Relaxed surfaces of TlSbO2 (P21/m)

Miller indices refer to the conventional cell with roughly a = 6.1 Å, b = 4.1 Å, c = 6.5 Å, beta = 92.2°. A slab's termination, or an adsorbate's site, needn't be the most stable one. Unless it was free, the lattice is the bulk crystal's, which may come from another functional.

A (100) slab (12 O, 6 Sb and 6 Tl atoms), relaxed in r2SCAN+rVV10:
24
Lattice="4.1405 0 0 0 6.4543 0 0 0 29.8161" pbc="T T F"
Tl 1.035 3.475 7.161
Sb 3.105 0.31 7.516
O 3.105 2.186 7.945
O 1.035 0.22 8.156
O 3.105 5.996 9.389
O 1.035 4.033 9.565
Sb 1.035 5.903 10.029
Tl 3.105 2.736 10.342
Tl 1.035 3.723 13.329
Sb 3.105 0.541 13.648
O 3.105 2.417 14.089
O 1.035 0.458 14.288
O 3.105 6.233 15.528
O 1.035 4.274 15.727
Sb 1.035 6.15 16.168
Tl 3.105 2.969 16.487
Tl 1.035 3.956 19.474
Sb 3.105 0.788 19.787
O 3.105 2.658 20.251
O 1.035 0.695 20.427
O 3.105 0.017 21.66
O 1.035 4.506 21.871
Sb 1.035 6.382 22.3
Tl 3.105 3.217 22.655

A (100) slab (16 O, 8 Sb and 8 Tl atoms), relaxed in r2SCAN+rVV10 with the first 12 atoms held:
32
Lattice="4.1405 0 0 0 6.4543 0 0 0 35.9466" pbc="T T F"
O 3.105 2.417 14.086
O 1.035 0.46 14.29
O 3.105 6.231 15.526
O 1.035 4.275 15.73
Sb 1.035 6.151 16.168
Tl 3.105 2.967 16.485
Tl 1.035 3.961 19.461
Sb 3.105 0.777 19.778
O 3.105 2.654 20.217
O 1.035 0.697 20.42
O 3.105 0.014 21.657
O 1.035 4.511 21.86
Tl 1.035 3.475 7.161
Sb 3.105 0.31 7.516
O 3.105 2.186 7.945
O 1.035 0.22 8.156
O 3.105 5.996 9.389
O 1.035 4.033 9.565
Sb 1.035 5.903 10.029
Tl 3.105 2.736 10.342
Tl 1.035 3.723 13.329
Sb 3.105 0.541 13.648
Sb 1.035 6.387 22.298
Tl 3.105 3.206 22.618
Tl 1.035 4.192 25.605
Sb 3.105 1.025 25.917
O 3.105 2.895 26.381
O 1.035 0.932 26.557
O 3.105 0.254 27.791
O 1.035 4.743 28.002
Sb 1.035 0.164 28.431
Tl 3.105 3.454 28.786
